Relaxed point defects in Y2O2PCu (P63/mmc)

Each is one defect in a periodic cell, named by the atoms that it adds and removes. Nearby atoms may have rearranged, and its site needn't be the most stable one. Unless it was free, the lattice is the bulk crystal's, which may come from another functional.

Cu in place of one P atom (Cu15O28P13Y28, charge -2), relaxed in r2SCAN:
84
Lattice="7.7171 6.6832 0 -1.9293 10.0247 0 0 0 14.2619" pbc="T T T"
O 0.015 4.472 0.83
O 3.844 4.462 0.831
O 1.927 7.792 0.825
O 5.696 7.848 0.785
O 0.077 11.175 0.788
O 3.864 11.151 0.819
O 5.797 14.404 0.797
Y 1.933 5.571 1.416
Y -0.064 8.936 1.433
Y 3.831 8.917 1.404
Y 5.815 12.217 1.403
Y 1.948 12.269 1.401
Y -0.001 2.106 1.476
Y 5.858 5.622 1.463
P 1.921 3.277 3.562
Cu 0.028 4.426 3.562
Cu 3.825 4.44 3.562
P 0.016 6.661 3.563
P 3.812 6.674 3.561
Cu 7.696 6.687 3.563
Cu 1.913 7.811 3.56
Cu 5.728 7.798 3.565
P 1.995 10.041 3.561
P 5.798 10.028 3.562
Cu 0.077 11.088 3.559
Cu 3.906 11.19 3.562
P 3.858 13.424 3.561
Cu 5.826 14.399 3.561
Y -0.002 2.106 5.647
Y 1.933 5.572 5.707
Y 5.861 5.618 5.661
Y -0.06 8.937 5.69
Y 3.832 8.918 5.72
Y 5.815 12.217 5.72
Y 1.948 12.27 5.722
O 0.016 4.472 6.293
O 3.843 4.463 6.29
O 1.926 7.794 6.299
O 5.698 7.852 6.337
O 0.08 11.171 6.335
O 3.863 11.15 6.305
O 5.79 14.404 6.327
O -0.003 2.201 7.978
O 1.929 5.575 7.992
O 5.803 5.584 7.981
O -0.022 8.918 7.995
O 3.812 8.937 8.012
O 5.794 12.215 8.008
O 1.959 12.283 8.008
Y 0.006 4.438 8.536
Y 3.87 4.481 8.538
Y 1.903 7.808 8.551
Y 5.774 7.811 8.554
Y 3.855 11.149 8.572
Y -0.001 11.151 8.557
Y 5.781 14.48 8.557
Cu -0.004 2.231 10.691
P 1.92 3.352 10.693
Cu 1.922 5.574 10.693
Cu 5.782 5.582 10.691
P -0.007 6.689 10.692
P 3.847 6.692 10.694
P 7.708 6.692 10.692
Cu -0.012 8.916 10.692
Cu 3.843 8.917 10.69
P 1.913 10.04 10.691
P 5.78 10.026 10.693
Cu 1.925 12.27 10.692
Cu 5.788 12.252 10.692
P 3.858 13.381 10.693
Y 0.006 4.437 12.849
Y 3.871 4.48 12.845
Y 1.905 7.808 12.835
Y 5.773 7.811 12.831
Y 3.856 11.148 12.813
Y -0.001 11.151 12.828
Y 5.782 14.48 12.829
O -0.005 2.202 13.408
O 1.929 5.575 13.392
O 5.803 5.582 13.405
O -0.02 8.921 13.389
O 3.812 8.937 13.375
O 5.793 12.216 13.377
O 1.958 12.28 13.377

Cu in place of one P atom (Cu15O28P13Y28, charge -4), relaxed in r2SCAN:
84
Lattice="7.7171 6.6832 0 -1.9293 10.0247 0 0 0 14.2619" pbc="T T T"
O 0.009 4.485 0.829
O 3.833 4.467 0.831
O 1.945 7.774 0.832
O 5.693 7.854 0.808
O 3.858 11.143 0.82
O 0.097 11.193 0.806
O 5.791 14.373 0.804
Y 3.823 8.911 1.441
Y 5.808 12.208 1.432
Y 1.957 12.288 1.436
Y 1.927 5.568 1.453
Y 5.888 5.623 1.55
Y -0.115 8.958 1.548
Y 0.014 2.103 1.551
P 1.986 3.348 3.56
Cu 0.043 4.412 3.562
Cu 3.875 4.503 3.563
P -0.007 6.625 3.566
P 3.825 6.713 3.56
Cu 1.879 7.785 3.559
Cu 5.728 7.836 3.566
Cu -1.918 10.015 3.563
P 1.969 10.003 3.563
P 5.803 10.049 3.561
Cu 3.866 11.132 3.561
Cu 0.091 11.166 3.561
P 3.832 13.339 3.56
Cu 5.778 14.385 3.56
Y 0.013 2.102 5.574
Y 5.892 5.621 5.575
Y -0.111 8.96 5.574
Y 1.926 5.569 5.669
Y 3.821 8.913 5.682
Y 5.81 12.208 5.69
Y 1.957 12.289 5.686
O 0.012 4.483 6.295
O 3.833 4.468 6.289
O 1.946 7.778 6.293
O 5.695 7.858 6.314
O 3.858 11.143 6.303
O 0.098 11.193 6.319
O 5.781 14.371 6.319
O 0 2.2 7.965
O 1.925 5.572 7.992
O 5.81 5.585 7.967
O -0.027 8.922 7.965
O 3.813 8.934 8.007
O 5.789 12.202 8.008
O 1.968 12.289 8.003
Y 0.008 4.432 8.518
Y 3.877 4.488 8.514
Y 1.892 7.811 8.514
Y 5.78 7.807 8.515
Y -0.002 11.148 8.519
Y 5.784 14.484 8.521
Y 3.854 11.145 8.558
Cu -0.002 2.226 10.691
P 1.92 3.35 10.691
Cu 1.923 5.574 10.694
Cu 5.786 5.583 10.691
P -0.007 6.692 10.691
P 3.849 6.69 10.694
P 7.71 6.691 10.696
Cu -0.012 8.917 10.691
Cu 3.843 8.913 10.689
P 1.911 10.039 10.689
P 5.782 10.021 10.696
Cu 1.925 12.27 10.693
Cu 5.79 12.251 10.689
P 3.86 13.382 10.693
Y 3.855 11.144 12.826
Y 0.005 4.431 12.868
Y 3.878 4.487 12.869
Y 1.893 7.81 12.872
Y 5.78 7.807 12.869
Y -0.003 11.148 12.867
Y 5.784 14.485 12.863
O 0.001 2.201 13.422
O 1.925 5.571 13.392
O 5.809 5.583 13.42
O -0.024 8.923 13.418
O 3.811 8.934 13.379
O 5.787 12.203 13.377
O 1.965 12.285 13.38

Cu in place of one P atom (Cu15O28P13Y28, charge -1, atomic moments summing to 1.9 μB), loosely relaxed in r2SCAN:
84
Lattice="7.7171 6.6832 0 -1.9293 10.0247 0 0 0 14.2619" pbc="T T T"
O 0.008 4.457 0.835
O 3.858 4.465 0.836
O 1.924 7.796 0.834
O 5.747 7.823 0.819
O 3.86 11.139 0.825
O 0.041 11.162 0.817
O 5.788 14.436 0.817
Y 1.93 5.569 1.422
Y 3.84 8.911 1.41
Y 5.799 12.231 1.413
Y 1.943 12.265 1.415
Y 0.005 2.182 1.467
Y 5.824 5.588 1.465
Y -0.043 8.929 1.46
P 1.935 3.339 3.561
Cu 0.021 4.458 3.562
Cu 3.851 4.453 3.562
P 0.002 6.675 3.563
P 3.851 6.669 3.561
Cu 1.929 7.791 3.561
Cu 5.727 7.835 3.563
Cu -1.924 10.02 3.562
P 1.95 10.019 3.562
P 5.811 10.042 3.561
Cu 3.874 11.135 3.562
Cu 0.069 11.164 3.562
P 3.845 13.357 3.562
Cu 5.779 14.407 3.561
Y 0.006 2.182 5.657
Y 1.931 5.57 5.699
Y 5.825 5.587 5.658
Y -0.042 8.929 5.662
Y 3.84 8.911 5.714
Y 5.799 12.231 5.71
Y 1.943 12.265 5.708
O 0.009 4.456 6.287
O 3.858 4.465 6.285
O 1.924 7.797 6.289
O 5.747 7.823 6.304
O 3.86 11.139 6.298
O 0.041 11.162 6.307
O 5.787 14.436 6.307
O -0.001 2.212 7.971
O 1.927 5.571 7.979
O 5.798 5.579 7.972
O -0.017 8.918 7.972
O 3.835 8.92 7.991
O 5.793 12.231 7.99
O 1.947 12.268 7.989
Y 3.866 4.472 8.55
Y 0.003 4.443 8.552
Y 1.908 7.805 8.552
Y 5.781 7.806 8.552
Y 0.001 11.148 8.554
Y 3.859 11.146 8.571
Y 5.782 14.48 8.556
Cu -0.003 2.229 10.692
P 1.922 3.35 10.692
Cu 1.924 5.573 10.692
Cu 5.783 5.578 10.691
P -0.006 6.69 10.692
P 3.849 6.691 10.693
P 7.709 6.69 10.693
Cu -0.009 8.916 10.692
Cu 3.849 8.915 10.691
P 1.917 10.035 10.692
P 5.782 10.027 10.693
Cu 1.925 12.263 10.692
Cu 5.787 12.253 10.691
P 3.855 13.377 10.693
Y 0.003 4.443 12.833
Y 3.866 4.472 12.835
Y 1.909 7.805 12.833
Y 5.781 7.805 12.833
Y 0.001 11.148 12.832
Y 3.859 11.146 12.815
Y 5.782 14.48 12.829
O -0.001 2.213 13.415
O 1.927 5.571 13.405
O 5.798 5.578 13.413
O -0.016 8.918 13.412
O 3.834 8.92 13.395
O 5.793 12.231 13.395
O 1.946 12.267 13.396

Cu in place of one P atom (Cu15O28P13Y28, charge -3, atomic moments summing to 0.7 μB), relaxed in r2SCAN:
84
Lattice="7.7171 6.6832 0 -1.9293 10.0247 0 0 0 14.2619" pbc="T T T"
O 0.013 4.48 0.831
O 3.839 4.465 0.832
O 1.933 7.786 0.831
O 5.695 7.852 0.798
O 3.861 11.147 0.82
O 0.088 11.183 0.799
O 5.794 14.388 0.801
Y 1.931 5.569 1.436
Y 3.827 8.914 1.424
Y 5.811 12.212 1.421
Y 1.953 12.28 1.421
Y 0.008 2.103 1.516
Y 5.875 5.623 1.507
Y -0.088 8.947 1.488
P 1.955 3.317 3.561
Cu 0.034 4.42 3.562
Cu 3.851 4.473 3.563
P 0.002 6.644 3.564
P 3.819 6.694 3.56
Cu 1.894 7.798 3.559
Cu 5.729 7.816 3.565
P 1.98 10.021 3.562
P 5.799 10.038 3.562
Cu 0.087 11.133 3.56
Cu 3.885 11.158 3.562
P 3.842 13.377 3.561
Cu 5.798 14.39 3.561
Cu 5.787 16.706 3.563
Y 0.007 2.102 5.608
Y 5.878 5.619 5.618
Y -0.084 8.948 5.635
Y 1.93 5.57 5.687
Y 3.827 8.915 5.699
Y 5.812 12.212 5.702
Y 1.953 12.28 5.701
O 0.014 4.479 6.292
O 3.839 4.466 6.289
O 1.933 7.787 6.293
O 5.696 7.853 6.324
O 3.86 11.146 6.303
O 0.089 11.182 6.325
O 5.788 14.387 6.322
O -0.002 2.2 7.97
O 1.927 5.574 7.991
O 5.807 5.583 7.973
O -0.025 8.922 7.979
O 3.813 8.934 8.008
O 5.79 12.209 8.007
O 1.962 12.286 8.004
Y 0.007 4.435 8.524
Y 3.874 4.484 8.525
Y 1.897 7.81 8.531
Y 5.777 7.809 8.533
Y -0.001 11.15 8.536
Y 5.783 14.482 8.538
Y 3.854 11.146 8.562
Cu -0.003 2.229 10.691
P 1.92 3.351 10.692
Cu 1.923 5.574 10.693
Cu 5.784 5.582 10.691
P -0.007 6.691 10.691
P 3.848 6.691 10.693
P 7.709 6.692 10.694
Cu -0.012 8.917 10.692
Cu 3.843 8.915 10.69
P 1.912 10.04 10.69
P 5.781 10.023 10.694
Cu 1.925 12.27 10.693
Cu 5.789 12.251 10.69
P 3.859 13.382 10.693
Y 3.855 11.146 12.822
Y -0.001 11.15 12.849
Y 5.783 14.483 12.847
Y 0.005 4.434 12.861
Y 3.875 4.484 12.859
Y 1.898 7.81 12.855
Y 5.777 7.809 12.852
O -0.001 2.201 13.416
O 1.927 5.574 13.393
O 5.806 5.583 13.414
O -0.022 8.922 13.405
O 3.811 8.934 13.379
O 5.79 12.21 13.378
O 1.962 12.283 13.38

Cu in place of one Y atom (Cu15O28P14Y27, charge -2), loosely relaxed in r2SCAN:
84
Lattice="7.7171 6.6832 0 -1.9293 10.0247 0 0 0 14.2619" pbc="T T T"
O 3.875 4.459 0.821
O 0.013 4.82 0.787
O 5.459 7.623 0.78
O 1.931 7.801 0.812
O 0.319 10.94 0.786
O 3.85 11.158 0.823
O 5.778 14.465 0.821
Y 1.944 5.588 1.392
Y 5.782 5.57 1.391
Y 0.002 8.887 1.395
Y 3.839 8.919 1.392
Y 1.933 12.249 1.394
Y 5.792 12.258 1.394
Cu 0.02 2.218 2.685
Cu 0.009 4.491 3.485
Cu 3.869 4.452 3.535
Cu 5.759 7.783 3.488
Cu 0.045 11.103 3.515
Cu 3.862 11.142 3.538
Cu 5.784 14.468 3.538
P 1.948 3.333 3.591
P 0.009 6.695 3.611
P 3.854 6.665 3.607
Cu 1.938 7.791 3.576
P -1.923 10.008 3.587
P 1.957 10.007 3.619
P 5.789 10.028 3.591
P 3.863 13.358 3.575
Y 0.003 2.224 5.723
Y 1.931 5.556 5.693
Y 5.789 5.574 5.69
Y 0 8.91 5.694
Y 3.871 8.906 5.692
Y 1.929 12.242 5.69
Y 5.802 12.243 5.69
O 3.858 4.448 6.287
O 0.004 4.453 6.3
O 1.931 7.796 6.289
O 5.795 7.8 6.299
O -0.003 11.142 6.3
O 3.869 11.145 6.286
O 5.783 14.486 6.285
O -0.002 2.229 7.963
O 1.93 5.574 7.963
O 5.778 5.571 7.959
O 0.005 8.907 7.964
O 3.85 8.912 7.962
O 1.932 12.242 7.96
O 5.795 12.26 7.96
Y 3.852 4.454 8.548
Y 1.927 7.8 8.546
Y 3.866 11.144 8.548
Y 5.782 14.493 8.547
Y 0 4.446 8.576
Y 5.796 7.81 8.573
Y -0.017 11.15 8.573
P 1.925 3.351 10.637
P 7.709 6.688 10.634
P 5.776 10.033 10.638
P 3.852 13.374 10.64
Cu 1.931 5.574 10.693
Cu 5.784 5.578 10.687
P -0.004 6.681 10.673
P 3.856 6.699 10.677
Cu -0.01 8.91 10.694
Cu 3.848 8.923 10.688
P 1.91 10.033 10.678
Cu 1.92 12.257 10.68
Cu 5.785 12.253 10.681
Cu -0.005 2.233 10.845
Y 3.879 4.469 12.798
Y 1.924 7.801 12.797
Y 3.834 11.16 12.8
Y 5.784 14.457 12.798
Y 0.005 4.455 12.897
Y 5.781 7.812 12.894
Y -0.011 11.141 12.897
O -0.005 2.228 13.222
O 5.823 5.527 13.349
O 1.997 5.578 13.356
O -0.03 8.849 13.356
O 3.81 8.974 13.357
O 5.732 12.243 13.354
O 1.945 12.307 13.354

Cu in place of one Y atom (Cu15O28P14Y27, charge -1, atomic moments summing to 0.7 μB), loosely relaxed in r2SCAN:
84
Lattice="7.7171 6.6832 0 -1.9293 10.0247 0 0 0 14.2619" pbc="T T T"
O 3.879 4.457 0.813
O 0.014 4.824 0.785
O 5.461 7.622 0.78
O 1.93 7.799 0.808
O 0.316 10.944 0.782
O 3.849 11.158 0.815
O 5.782 14.466 0.813
Y 1.952 5.586 1.365
Y 5.785 5.565 1.365
Y 0.008 8.889 1.368
Y 3.835 8.918 1.366
Y 1.934 12.246 1.37
Y 5.79 12.259 1.369
Cu 0.022 2.213 2.7
Cu 3.874 4.443 3.531
Cu 0.011 4.489 3.473
Cu 5.759 7.774 3.477
Cu 0.055 11.098 3.515
Cu 3.872 11.136 3.535
Cu 5.79 14.468 3.533
P 1.94 3.341 3.58
P 0.001 6.7 3.615
P 3.847 6.667 3.614
Cu 1.94 7.782 3.573
P 1.958 10.007 3.619
P 5.787 10.028 3.574
P 3.862 13.362 3.578
P 5.789 16.697 3.577
Y 1.927 5.558 5.723
Y 5.785 5.574 5.717
Y 0.003 8.91 5.723
Y 3.868 8.906 5.722
Y 1.931 12.24 5.72
Y 5.802 12.249 5.719
Y 0.001 2.224 5.75
O 3.854 4.447 6.289
O 0 4.452 6.299
O 1.93 7.798 6.295
O 5.792 7.802 6.299
O -0.006 11.143 6.3
O 3.871 11.144 6.287
O 5.78 14.492 6.287
O -0.002 2.229 7.97
O 1.928 5.574 7.97
O 5.775 5.573 7.964
O 0.004 8.908 7.971
O 3.852 8.911 7.969
O 1.932 12.242 7.967
O 5.793 12.262 7.965
Y -0.003 4.448 8.587
Y 3.851 4.455 8.562
Y 1.925 7.801 8.563
Y 5.796 7.811 8.587
Y -0.017 11.149 8.587
Y 3.864 11.144 8.561
Y 5.78 14.495 8.562
P 1.924 3.351 10.639
P 7.71 6.688 10.636
P 5.777 10.031 10.642
P 3.852 13.373 10.64
Cu 1.929 5.575 10.697
Cu 5.783 5.579 10.689
P -0.004 6.681 10.671
P 3.858 6.699 10.673
Cu -0.011 8.911 10.697
Cu 3.848 8.923 10.69
P 1.911 10.033 10.676
Cu 1.918 12.257 10.684
Cu 5.784 12.254 10.683
Cu -0.006 2.234 10.843
Y 3.881 4.472 12.781
Y 1.927 7.802 12.783
Y 3.833 11.158 12.781
Y 5.787 14.457 12.779
Y 0.004 4.452 12.885
Y 5.788 7.813 12.883
Y -0.015 11.142 12.885
O -0.004 2.23 13.222
O 5.827 5.526 13.345
O -0.029 8.848 13.349
O 1.945 12.31 13.35
O 1.997 5.578 13.35
O 3.815 8.972 13.353
O 5.731 12.241 13.35

P in place of one Cu atom (Cu31O64P33Y64, charge +2), relaxed in r2SCAN:
192
Lattice="0 0 14.2619 15.4341 0 0 7.7171 13.3663 0" pbc="T T T"
O 13.5 7.797 0.846
O 17.364 7.797 0.846
O 11.575 11.136 0.846
O 15.433 11.135 0.846
O 19.292 11.135 0.846
O 1.955 1.104 0.887
O 5.792 1.113 0.851
O 9.64 1.111 0.851
O 13.478 1.103 0.888
O 3.865 4.462 0.865
O 7.715 4.456 0.856
O 11.563 4.461 0.865
O 15.431 4.477 0.883
O 5.785 7.802 0.853
O 9.645 7.801 0.853
O 7.717 11.135 0.863
Y 7.716 2.227 1.436
Y 5.792 5.576 1.446
Y 9.637 5.576 1.447
Y 7.715 8.907 1.444
Y 11.575 8.911 1.432
Y 15.432 8.91 1.433
Y 19.289 8.911 1.433
Y 13.507 12.249 1.435
Y 17.359 12.247 1.435
Y 3.874 2.229 1.455
Y 11.558 2.228 1.455
Y 15.433 2.225 1.513
Y 13.495 5.577 1.451
Y 17.367 5.577 1.452
Y 9.653 12.243 1.452
Y 21.214 12.241 1.452
Cu 1.939 1.104 3.563
Cu 5.794 1.107 3.567
Cu 9.637 1.107 3.566
Cu 13.492 1.103 3.563
P 1.933 3.343 3.564
P 5.79 3.337 3.566
P 9.639 3.336 3.565
P 13.496 3.342 3.565
Cu 3.862 4.455 3.565
Cu 7.714 4.454 3.567
Cu 11.566 4.454 3.566
Cu 15.43 4.465 3.563
P 7.714 6.684 3.566
P 11.573 6.683 3.566
P 15.431 6.692 3.564
P 19.29 6.684 3.565
Cu 5.782 7.796 3.566
Cu 9.646 7.795 3.567
Cu 13.499 7.798 3.566
Cu 17.361 7.798 3.566
P 9.649 10.021 3.566
P 13.505 10.021 3.567
P 17.36 10.021 3.568
P 21.217 10.022 3.565
Cu 7.716 11.128 3.565
Cu 11.579 11.131 3.567
Cu 15.432 11.13 3.567
Cu 19.285 11.13 3.566
P 7.716 13.356 3.564
P 11.585 13.358 3.564
P 15.433 13.357 3.567
P 19.281 13.358 3.564
Y 15.432 2.225 5.608
Y 3.873 2.23 5.675
Y 7.717 2.226 5.696
Y 11.559 2.228 5.676
Y 5.793 5.576 5.686
Y 9.638 5.575 5.686
Y 13.495 5.576 5.68
Y 17.367 5.576 5.679
Y 7.715 8.906 5.688
Y 11.576 8.911 5.7
Y 15.432 8.91 5.699
Y 19.288 8.911 5.699
Y 9.652 12.243 5.678
Y 13.507 12.248 5.698
Y 17.36 12.247 5.697
Y 21.215 12.241 5.678
O 1.959 1.102 6.24
O 13.474 1.1 6.24
O 15.431 4.48 6.244
O 5.791 1.114 6.282
O 9.642 1.112 6.282
O 3.866 4.463 6.266
O 7.715 4.456 6.277
O 11.563 4.46 6.268
O 5.785 7.802 6.279
O 9.645 7.801 6.28
O 13.5 7.794 6.287
O 17.364 7.793 6.286
O 7.717 11.134 6.268
O 11.573 11.137 6.286
O 15.433 11.134 6.286
O 19.294 11.136 6.286
O 15.434 2.219 7.806
O 3.853 2.235 7.965
O 7.717 2.235 7.981
O 11.581 2.233 7.966
O 5.792 5.576 7.968
O 9.639 5.575 7.968
O 13.505 5.551 7.97
O 17.358 5.551 7.969
O 7.715 8.913 7.969
O 11.571 8.909 7.985
O 15.433 8.905 7.978
O 19.294 8.91 7.984
O 9.637 12.268 7.97
O 13.503 12.253 7.977
O 17.362 12.252 7.977
O 21.231 12.267 7.97
Y 1.921 1.128 8.469
Y 5.793 1.107 8.539
Y 9.641 1.107 8.539
Y 13.513 1.127 8.469
Y 15.432 4.429 8.475
Y 3.878 4.469 8.511
Y 7.716 4.465 8.537
Y 11.555 4.467 8.513
Y 5.79 7.8 8.541
Y 9.641 7.8 8.543
Y 13.507 7.796 8.546
Y 17.359 7.796 8.545
Y 7.717 11.124 8.513
Y 11.578 11.14 8.546
Y 19.287 11.142 8.545
Y 15.432 11.135 8.553
P 3.87 0 10.694
P 7.715 0.009 10.697
P 15.431 0.05 10.708
Cu 3.858 2.213 10.694
Cu 7.718 2.235 10.696
Cu 11.577 2.21 10.7
P 15.439 2.277 10.673
P 1.978 3.346 10.712
P 13.459 3.337 10.713
P 5.775 3.359 10.697
P 9.661 3.357 10.697
Cu 13.533 5.535 10.699
Cu 17.334 5.541 10.693
Cu 5.791 5.577 10.698
Cu 9.641 5.576 10.698
P 3.851 6.667 10.696
P 7.715 6.695 10.697
P 11.581 6.665 10.697
P 15.431 6.687 10.695
Cu 7.715 8.917 10.697
Cu 11.564 8.912 10.696
Cu 15.432 8.912 10.696
Cu 19.3 8.912 10.696
P 13.5 10.023 10.697
P 17.364 10.023 10.696
P 9.624 10.065 10.696
P 21.24 10.063 10.697
Cu 13.511 12.248 10.696
Cu 17.354 12.248 10.696
Cu 9.632 12.311 10.694
Cu 21.234 12.306 10.697
P 19.279 13.362 10.694
Y 13.506 7.799 12.848
Y 17.359 7.797 12.849
Y 11.579 11.14 12.847
Y 15.432 11.135 12.841
Y 19.286 11.141 12.848
Y 1.922 1.128 12.92
Y 5.793 1.107 12.855
Y 9.639 1.106 12.856
Y 13.51 1.127 12.922
Y 15.432 4.433 12.914
Y 3.876 4.468 12.884
Y 7.715 4.465 12.857
Y 11.555 4.467 12.883
Y 5.79 7.8 12.852
Y 9.64 7.8 12.852
Y 7.717 11.126 12.881
O 3.856 2.232 13.43
O 7.716 2.236 13.413
O 11.575 2.231 13.43
O 5.791 5.576 13.426
O 9.639 5.576 13.427
O 13.505 5.558 13.425
O 17.359 5.556 13.425
O 7.715 8.914 13.425
O 11.57 8.909 13.409
O 15.433 8.906 13.416
O 19.294 8.91 13.41
O 9.64 12.267 13.424
O 13.503 12.254 13.417
O 17.362 12.252 13.417
O 21.227 12.265 13.424
O 15.433 2.221 13.566

One interstitial O atom (Cu32O65P32Y64, charge -2), relaxed in r2SCAN:
193
Lattice="0 0 14.2619 15.4341 0 0 7.7171 13.3663 0" pbc="T T T"
O 0 0 0.005
O 5.812 1.107 0.844
O 9.622 1.108 0.844
O 3.865 4.479 0.844
O 7.717 4.455 0.849
O 11.569 4.478 0.844
O 5.77 7.779 0.843
O 9.663 7.779 0.844
O 2.097 1.211 0.896
O 13.336 1.21 0.896
O 15.434 4.489 0.872
O 13.511 7.8 0.854
O 17.356 7.8 0.854
O 7.718 10.944 0.896
O 11.604 11.121 0.872
O 15.434 11.131 0.855
O 19.262 11.121 0.872
Y 15.434 2.077 1.334
Y 9.517 12.327 1.334
Y 21.352 12.327 1.334
Y 7.717 2.223 1.428
Y 3.922 2.263 1.426
Y 11.512 2.263 1.426
Y 5.784 5.57 1.428
Y 9.65 5.57 1.428
Y 13.512 5.564 1.438
Y 17.356 5.564 1.438
Y 7.717 8.837 1.426
Y 11.575 8.918 1.438
Y 15.434 8.91 1.435
Y 19.293 8.918 1.437
Y 13.496 12.247 1.438
Y 17.371 12.248 1.438
Cu 1.932 1.111 3.536
Cu 13.499 1.111 3.536
Cu 15.433 4.438 3.525
Cu 7.716 11.129 3.535
Cu 11.563 11.14 3.525
Cu 19.303 11.14 3.525
Cu 5.788 1.11 3.585
Cu 9.643 1.11 3.586
P 1.93 3.339 3.596
P 5.793 3.341 3.575
P 9.64 3.341 3.575
P 13.502 3.339 3.596
Cu 3.859 4.452 3.585
Cu 7.716 4.451 3.579
Cu 11.572 4.452 3.585
P 3.858 6.679 3.575
P 7.716 6.673 3.574
P 11.574 6.679 3.575
P 15.433 6.676 3.577
Cu 5.786 7.79 3.585
Cu 9.645 7.79 3.585
Cu 13.503 7.793 3.567
Cu 17.362 7.793 3.568
P 5.787 10.018 3.596
P 9.646 10.018 3.597
P 13.501 10.023 3.578
P 17.366 10.023 3.579
Cu 15.433 11.134 3.568
P 7.716 13.362 3.577
P 11.577 13.363 3.595
P 15.433 13.363 3.576
P 19.289 13.364 3.595
Y 3.842 2.217 5.699
Y 7.716 2.223 5.715
Y 11.591 2.217 5.699
Y 15.434 2.229 5.697
Y 5.784 5.569 5.716
Y 9.649 5.57 5.716
Y 13.509 5.559 5.701
Y 17.358 5.559 5.701
Y 7.716 8.928 5.699
Y 11.57 8.917 5.701
Y 15.434 8.91 5.695
Y 19.297 8.917 5.701
Y 9.648 12.25 5.697
Y 21.219 12.25 5.697
Y 13.494 12.251 5.701
Y 17.373 12.252 5.701
O 1.924 1.11 6.292
O 5.79 1.116 6.29
O 9.643 1.117 6.29
O 13.51 1.11 6.292
O 3.862 4.456 6.29
O 7.717 4.455 6.293
O 11.571 4.456 6.29
O 15.434 4.457 6.297
O 5.789 7.792 6.29
O 9.645 7.792 6.29
O 13.507 7.797 6.28
O 17.361 7.798 6.28
O 7.717 11.144 6.293
O 11.577 11.137 6.298
O 15.434 11.136 6.28
O 19.291 11.137 6.298
O 3.86 2.23 7.966
O 7.717 2.23 7.983
O 11.574 2.23 7.967
O 15.434 2.222 7.971
O 5.79 5.569 7.984
O 9.644 5.569 7.984
O 13.506 5.574 7.974
O 17.362 5.574 7.974
O 7.717 8.909 7.967
O 11.58 8.91 7.974
O 15.434 8.911 7.971
O 19.289 8.91 7.974
O 13.508 12.25 7.974
O 9.641 12.256 7.972
O 17.361 12.25 7.975
O 21.228 12.256 7.972
Y 13.502 7.797 8.548
Y 17.367 7.797 8.548
Y 15.435 11.143 8.549
Y 1.932 1.117 8.567
Y 5.778 1.115 8.563
Y 9.657 1.115 8.563
Y 13.503 1.117 8.567
Y 3.854 4.449 8.563
Y 11.581 4.449 8.563
Y 15.435 4.439 8.565
Y 7.717 4.456 8.569
Y 5.793 7.807 8.563
Y 9.642 7.807 8.563
Y 7.718 11.138 8.567
Y 11.56 11.149 8.565
Y 19.309 11.149 8.565
P 3.862 0.003 10.669
P 7.718 0.003 10.688
P 11.574 0.003 10.67
P 15.435 0.004 10.688
Cu 3.849 2.226 10.738
Cu 7.718 2.233 10.696
Cu 11.588 2.226 10.738
Cu 15.435 2.237 10.729
P 5.785 3.343 10.685
P 9.65 3.344 10.686
P 13.505 3.348 10.667
P 17.364 3.348 10.668
Cu 5.789 5.574 10.697
Cu 9.648 5.574 10.697
Cu 13.506 5.577 10.679
Cu 17.365 5.577 10.679
P 7.718 6.69 10.687
P 11.577 6.688 10.689
P 15.435 6.693 10.69
P 19.293 6.688 10.689
Cu 7.718 8.928 10.738
Cu 11.579 8.914 10.679
Cu 15.435 8.915 10.685
Cu 19.292 8.914 10.679
P 9.649 10.027 10.668
P 13.511 10.025 10.689
P 17.358 10.025 10.689
P 21.221 10.027 10.668
Cu 9.652 12.255 10.728
Cu 13.508 12.256 10.679
Cu 17.362 12.256 10.679
Cu 21.219 12.255 10.728
Y 5.78 1.119 12.826
Y 9.654 1.119 12.826
Y 3.859 4.448 12.826
Y 11.576 4.448 12.826
Y 7.717 4.456 12.829
Y 15.434 4.528 12.838
Y 5.795 7.802 12.826
Y 9.639 7.802 12.826
Y 13.502 7.796 12.836
Y 17.367 7.796 12.836
Y 11.639 11.104 12.838
Y 15.434 11.143 12.836
Y 19.23 11.103 12.838
Y 1.801 1.04 12.929
Y 13.632 1.04 12.929
Y 7.717 11.287 12.929
O 3.889 2.246 13.391
O 7.717 2.235 13.409
O 11.546 2.246 13.391
O 15.433 2.421 13.367
O 5.795 5.566 13.41
O 9.64 5.566 13.41
O 13.488 5.587 13.42
O 17.381 5.587 13.42
O 7.717 8.877 13.391
O 11.582 8.888 13.42
O 15.434 8.911 13.415
O 19.286 8.888 13.42
O 9.814 12.157 13.366
O 21.055 12.156 13.367
O 13.529 12.259 13.42
O 17.339 12.259 13.42
